Relaxed structures from a DFT study of CoCp2 adsorbed on a free monolayer of MoS2, with one top S in 16 missing

They can include metastable forms and reference structures, such as a clean host or a free molecule. Learned potentials proposed many of the starting structures, and made any amorphous part.

A slab (C10CoH10Mo16S31, net moment 1 μB), relaxed in r2SCAN+rVV10 with the first atom held:
68
Lattice="12.6927 0 0 -6.3464 10.9922 0 0 0 24" pbc="T T F"
S 1.587 0.916 5.052
S 6.34 9.129 5.019
S 4.759 0.897 5.123
S 7.925 0.889 5.142
S 11.081 0.871 5.094
S -0.021 3.647 5.109
S 3.164 3.641 5.114
S 6.337 3.631 5.131
S 9.501 3.627 5.129
S -1.603 6.388 5.115
S 1.565 6.39 5.108
S 4.739 6.365 5.063
S 7.916 6.374 5.081
S -3.171 9.138 5.067
S 0.001 9.144 5.123
S 3.172 9.155 5.093
Mo -4.807 10.076 6.55
Mo -0.011 1.791 6.638
Mo -3.208 7.315 6.643
Mo 3.176 7.31 6.64
Mo 6.289 7.33 6.568
Mo 4.814 10.007 6.609
Mo 3.155 1.806 6.661
Mo 6.336 1.806 6.692
Mo 9.517 1.793 6.686
Mo -1.605 4.555 6.674
Mo 1.573 4.556 6.665
Mo 4.747 4.562 6.668
Mo 7.914 4.56 6.675
Mo -0.015 7.308 6.671
Mo 1.593 10.049 6.685
Mo -1.603 10.055 6.661
S 1.535 0.836 8.184
S 11.151 0.813 8.199
S 4.731 0.884 8.229
S 7.933 0.883 8.246
S -0.013 3.622 8.21
S 3.156 3.64 8.223
S 9.509 3.641 8.236
S 6.33 3.652 8.236
S -1.621 6.401 8.213
S 1.587 6.396 8.209
S 4.769 6.451 8.195
S 7.856 6.462 8.181
S -0.016 9.134 8.231
S 3.256 9.12 8.205
S -3.279 9.16 8.159
H 6.62 8.91 9.333
H -3.338 7.505 10.392
C 6.309 9.064 10.357
H 0.404 0.231 10.676
H -2.874 10.087 10.941
H 5.689 7.019 10.989
C 6.374 10.292 11.071
C 5.814 8.062 11.241
C -3.457 7.976 11.357
C -3.211 9.347 11.652
Co 7.52 8.876 11.987
C 5.928 10.048 12.403
C -3.952 7.349 12.538
C 5.57 8.67 12.505
H 8.428 6.32 12.617
C -3.572 9.572 13.011
H 5.894 10.771 13.203
H 5.224 8.166 13.395
H -3.546 10.523 13.522
C -4.023 8.334 13.564
H -4.396 8.187 14.566

A slab (C10CoH10Mo16S31, net moment 1 μB), relaxed in r2SCAN+rVV10 with the first atom held:
68
Lattice="12.6927 0 0 -6.3464 10.9922 0 0 0 24" pbc="T T F"
S 1.587 0.916 5.052
S 11.082 0.936 5.036
S 4.737 6.409 5.027
S 7.939 6.399 5.005
S 6.327 9.171 4.982
S 4.749 0.928 5.101
S 7.918 0.931 5.096
S -0.005 3.684 5.07
S 3.165 3.666 5.085
S 6.333 3.664 5.085
S 9.513 3.667 5.075
S -1.584 6.428 5.067
S 1.579 6.431 5.077
S -3.196 9.199 5.052
S -0.014 9.187 5.091
S 3.163 9.189 5.051
Mo 6.366 7.353 6.503
Mo 4.807 10.109 6.549
Mo -0.014 1.83 6.605
Mo 3.154 1.834 6.643
Mo 9.518 1.84 6.637
Mo -1.598 4.594 6.626
Mo 1.581 4.596 6.632
Mo 4.753 4.6 6.626
Mo 7.926 4.597 6.617
Mo -0.008 7.348 6.634
Mo -3.198 7.351 6.59
Mo 3.185 7.356 6.607
Mo -4.845 10.063 6.568
Mo -1.613 10.091 6.645
Mo 1.585 10.094 6.639
Mo 6.335 1.844 6.654
S 4.812 6.499 8.135
S 7.893 6.49 8.124
S 3.257 9.189 8.146
S 1.519 0.864 8.163
S 4.737 0.924 8.206
S 7.935 0.927 8.201
S 11.145 0.878 8.171
S -0.01 3.666 8.171
S 3.163 3.683 8.191
S 6.34 3.696 8.189
S 9.511 3.684 8.186
S -1.616 6.438 8.168
S 1.598 6.44 8.175
S -3.281 9.162 8.155
S -0.011 9.172 8.197
H 6.421 8.774 9.268
C 6.284 9.093 10.291
H 6.727 5.588 10.562
H -3.609 6.856 10.712
H -4.502 10.152 10.724
H 4.312 8.203 10.821
C 5.167 8.79 11.121
C -5.471 9.824 11.068
C 7.135 6.057 11.446
C 8.385 6.727 11.527
Co 6.858 8.024 11.949
C 5.402 9.362 12.407
C 6.676 9.997 12.375
C 6.486 6.179 12.711
C -4.183 7.266 12.842
H 5.501 5.809 12.949
H -3.359 7.864 13.201
H -5.531 10.487 13.205
H 4.751 9.284 13.264
C 7.342 6.913 13.582
H 7.122 7.201 14.598

A slab (C10CoH10Mo16S31, net moment 1 μB), relaxed in r2SCAN+rVV10 with the first atom held:
68
Lattice="12.6927 0 0 -6.3464 10.9922 0 0 0 24" pbc="T T F"
S 1.587 0.916 5.052
S 4.732 6.37 5.045
S 6.343 9.14 5.008
S 4.757 0.9 5.121
S 7.926 0.895 5.133
S 11.083 0.878 5.084
S 3.162 3.644 5.105
S 6.335 3.634 5.116
S 9.507 3.63 5.114
S -0.018 3.654 5.099
S -1.599 6.398 5.105
S 1.565 6.398 5.101
S 7.926 6.38 5.057
S -3.176 9.154 5.07
S -0.003 9.154 5.12
S 3.174 9.163 5.086
Mo 6.295 7.329 6.54
Mo -0.01 1.798 6.631
Mo -3.206 7.325 6.631
Mo 3.177 7.317 6.631
Mo 4.822 10.022 6.601
Mo -4.817 10.083 6.558
Mo 3.155 1.812 6.658
Mo 6.337 1.813 6.684
Mo 9.519 1.799 6.677
Mo -1.603 4.563 6.661
Mo 1.575 4.563 6.657
Mo 4.746 4.569 6.655
Mo 7.917 4.564 6.652
Mo -0.014 7.316 6.664
Mo -1.605 10.062 6.664
Mo 1.593 10.057 6.678
S 7.855 6.464 8.147
S 1.531 0.849 8.182
S 11.156 0.823 8.196
S 4.734 0.895 8.226
S 7.934 0.892 8.238
S -0.014 3.631 8.2
S 3.158 3.65 8.214
S 6.334 3.663 8.221
S 9.508 3.65 8.222
S -1.621 6.407 8.203
S 1.589 6.404 8.201
S 4.778 6.459 8.18
S -0.013 9.141 8.227
S 3.259 9.131 8.191
S -3.281 9.16 8.17
H 6.695 8.938 9.316
C 6.463 9.185 10.342
H -3.37 7.255 10.412
H 4.726 7.859 10.772
H 7.23 5.648 10.884
H -4.634 10.65 10.867
C 5.416 8.615 11.117
C -5.508 10.094 11.17
C -3.865 7.128 11.363
C 7.717 6.274 11.617
Co 7.226 8.229 11.976
C 5.493 9.166 12.43
C 6.58 10.091 12.458
C -3.563 7.832 12.565
H -2.795 8.582 12.677
C 7.319 6.466 12.971
H 4.86 8.906 13.264
H -5.777 10.65 13.318
H 6.475 5.997 13.453
C 8.197 7.425 13.562
H 8.134 7.807 14.569
